Relaxed structures: Fm-3m Ir(111) on Fm-3m CdO(100)

9 cells of Ir(111) on 5 of CdO(100), with [1-21] along [001]; the film is strained by +0.2% and −3.5% in the plane and +0.9% along its normal. The learned potential PET-MAD placed the film on the substrate, for up to three pairs of terminations. DFT then relaxed up to 6 Å on each side of the interface, with the rest of the substrate held and the rest of the film rigid, and the same atoms of each slab alone.

The interface (Cd50Ir54O50), relaxed in r2SCAN+rVV10:
154
Lattice="3.3274 3.3274 0 -9.9822 6.6548 0 0 0 48" pbc="T T F"
Cd -1.663 1.662 6.606
O -3.328 3.326 6.598
O 0 3.326 6.598
O 3.327 3.326 6.598
Cd -4.99 4.989 6.606
Cd -1.663 4.989 6.606
O -6.655 6.654 6.598
O -3.328 6.654 6.598
Cd -8.318 8.317 6.606
Cd -4.99 8.317 6.606
O -1.668 1.662 8.942
O 1.66 1.662 8.942
Cd -3.33 3.325 8.93
Cd -0.003 3.325 8.93
Cd 3.325 3.325 8.93
O -4.995 4.989 8.942
O -1.668 4.989 8.942
Cd -6.657 6.652 8.93
Cd -3.33 6.652 8.93
O -4.995 8.317 8.942
O 0 0 11.27
Cd -1.664 1.664 11.27
Cd 1.664 1.664 11.27
O -3.327 3.327 11.27
O 0 3.327 11.27
Cd -4.991 4.991 11.27
Cd -1.664 4.991 11.27
O -6.655 6.655 11.27
O -3.327 6.655 11.27
Cd -4.991 8.319 11.27
Cd 0 0 13.623
O -1.664 1.664 13.623
O 1.664 1.664 13.623
Cd -3.327 3.327 13.623
Cd 0 3.327 13.623
O -4.991 4.991 13.623
O -1.664 4.991 13.623
Cd -6.655 6.655 13.623
Cd -3.327 6.655 13.623
O -4.991 8.319 13.623
O 0 0 15.976
Cd -1.664 1.664 15.976
Cd 1.664 1.664 15.976
O -3.327 3.327 15.976
O 0 3.327 15.976
Cd -4.991 4.991 15.976
Cd -1.664 4.991 15.976
O -6.655 6.655 15.976
O -3.327 6.655 15.976
Cd -4.991 8.319 15.976
Cd 0 0 18.328
O -1.664 1.664 18.328
O 1.664 1.664 18.328
Cd -3.327 3.327 18.328
Cd 0 3.327 18.328
O -4.991 4.991 18.328
O -1.664 4.991 18.328
Cd -6.655 6.655 18.328
Cd -3.327 6.655 18.328
O -4.991 8.319 18.328
O 0 0 20.681
Cd -1.664 1.664 20.681
Cd 1.664 1.664 20.681
O -3.327 3.327 20.681
O 0 3.327 20.681
Cd -4.991 4.991 20.681
Cd -1.664 4.991 20.681
O -6.655 6.655 20.681
O -3.327 6.655 20.681
Cd -4.991 8.319 20.681
Cd 0 0 23.034
O -1.664 1.664 23.034
O 1.664 1.664 23.034
Cd -3.327 3.327 23.034
Cd 0 3.327 23.034
O -4.991 4.991 23.034
O -1.664 4.991 23.034
Cd -6.655 6.655 23.034
Cd -3.327 6.655 23.034
O -4.991 8.319 23.034
Cd -4.998 4.995 25.313
Cd -8.315 8.312 25.314
O -0.025 0.021 25.387
Cd -1.665 1.664 25.377
O -3.288 3.288 25.408
O -0.04 3.367 25.409
Cd -1.664 4.991 25.376
O -3.306 6.63 25.387
O -6.656 6.654 25.377
Cd -4.992 8.318 25.392
O -5.013 5.003 27.533
O -8.306 8.298 27.536
Cd 0.056 3.271 27.71
Cd 3.314 3.332 27.696
Cd -3.385 3.385 27.71
Cd -3.324 6.642 27.696
Cd -6.657 6.652 27.742
O -4.994 8.316 27.844
O -1.753 1.756 27.95
O -1.574 4.903 27.957
Ir -1.998 2.03 30.168
Ir -1.297 4.66 30.169
Ir -4.969 8.342 30.173
Ir -5.707 5.735 30.328
Ir -7.578 7.601 30.329
Ir -0.161 0.2 30.39
Ir 0.581 2.784 30.37
Ir -3.873 3.91 30.37
Ir -3.133 6.495 30.39
Ir -3.496 2.4 32.455
Ir -0.93 3.161 32.456
Ir 1.663 3.892 32.53
Ir -2.766 4.993 32.529
Ir -7.209 6.104 32.477
Ir -4.623 6.851 32.518
Ir -6.462 8.689 32.516
Ir 0.918 1.299 32.56
Ir -5.358 4.249 32.558
Ir -0.567 1.661 34.741
Ir 2.022 2.4 34.745
Ir -2.409 3.502 34.728
Ir 0.17 4.251 34.726
Ir -6.852 4.619 34.733
Ir -4.26 5.354 34.745
Ir -1.672 6.093 34.74
Ir -8.696 6.462 34.734
Ir -6.111 7.204 34.736
Ir -0.205 0.17 36.981
Ir -2.053 2.018 36.981
Ir 0.535 2.758 36.981
Ir -3.902 3.867 36.981
Ir -1.314 4.606 36.981
Ir -5.75 5.715 36.981
Ir -3.162 6.455 36.981
Ir -7.599 7.564 36.981
Ir -5.011 8.303 36.981
Ir 0.892 1.264 39.196
Ir -3.544 2.373 39.196
Ir -0.956 3.112 39.196
Ir 1.632 3.852 39.196
Ir -5.393 4.221 39.196
Ir -2.805 4.961 39.196
Ir -7.241 6.07 39.196
Ir -4.653 6.809 39.196
Ir -6.502 8.658 39.196
Ir -0.598 1.619 41.384
Ir 1.99 2.358 41.384
Ir -2.447 3.467 41.384
Ir 0.141 4.207 41.384
Ir -4.296 5.316 41.384
Ir -1.708 6.055 41.384
Ir -8.732 6.425 41.384
Ir -6.144 7.164 41.384
Ir -3.556 7.904 41.384

The strained slab of Fm-3m Ir(111) alone (Ir54), relaxed in r2SCAN+rVV10:
54
Lattice="3.3274 3.3274 0 -9.9822 6.6548 0 0 0 25.6" pbc="T T F"
Ir -0.208 0.181 7.263
Ir -2.057 2.029 7.263
Ir 0.531 2.769 7.263
Ir -3.906 3.878 7.263
Ir -1.318 4.617 7.263
Ir -5.754 5.726 7.262
Ir -3.166 6.466 7.263
Ir -7.603 7.575 7.262
Ir -5.015 8.314 7.263
Ir 0.88 1.274 9.459
Ir -3.556 2.383 9.459
Ir -0.968 3.122 9.459
Ir 1.62 3.862 9.459
Ir -5.405 4.231 9.459
Ir -2.817 4.971 9.459
Ir -7.253 6.08 9.459
Ir -4.665 6.819 9.459
Ir -6.514 8.668 9.459
Ir -0.611 1.637 11.678
Ir 1.977 2.376 11.678
Ir -2.46 3.486 11.678
Ir 0.128 4.225 11.678
Ir -4.308 5.334 11.678
Ir -1.72 6.074 11.678
Ir -8.745 6.443 11.678
Ir -6.157 7.183 11.678
Ir -3.569 7.922 11.678
Ir -2.093 1.997 13.924
Ir 0.495 2.736 13.924
Ir 3.083 3.475 13.924
Ir -3.942 3.845 13.924
Ir -1.354 4.585 13.924
Ir -5.79 5.694 13.924
Ir -3.202 6.433 13.924
Ir -7.639 7.542 13.924
Ir -5.051 8.282 13.924
Ir 0.852 1.242 16.139
Ir -0.996 3.091 16.139
Ir 1.592 3.83 16.139
Ir -5.433 4.2 16.139
Ir -2.845 4.939 16.139
Ir -0.257 5.678 16.139
Ir -7.281 6.048 16.139
Ir -4.693 6.788 16.139
Ir -6.542 8.636 16.139
Ir -0.638 1.597 18.327
Ir 1.95 2.337 18.327
Ir -2.487 3.446 18.327
Ir 0.101 4.185 18.327
Ir -4.336 5.294 18.327
Ir -1.748 6.034 18.327
Ir -8.772 6.403 18.327
Ir -6.184 7.143 18.327
Ir -3.596 7.882 18.327
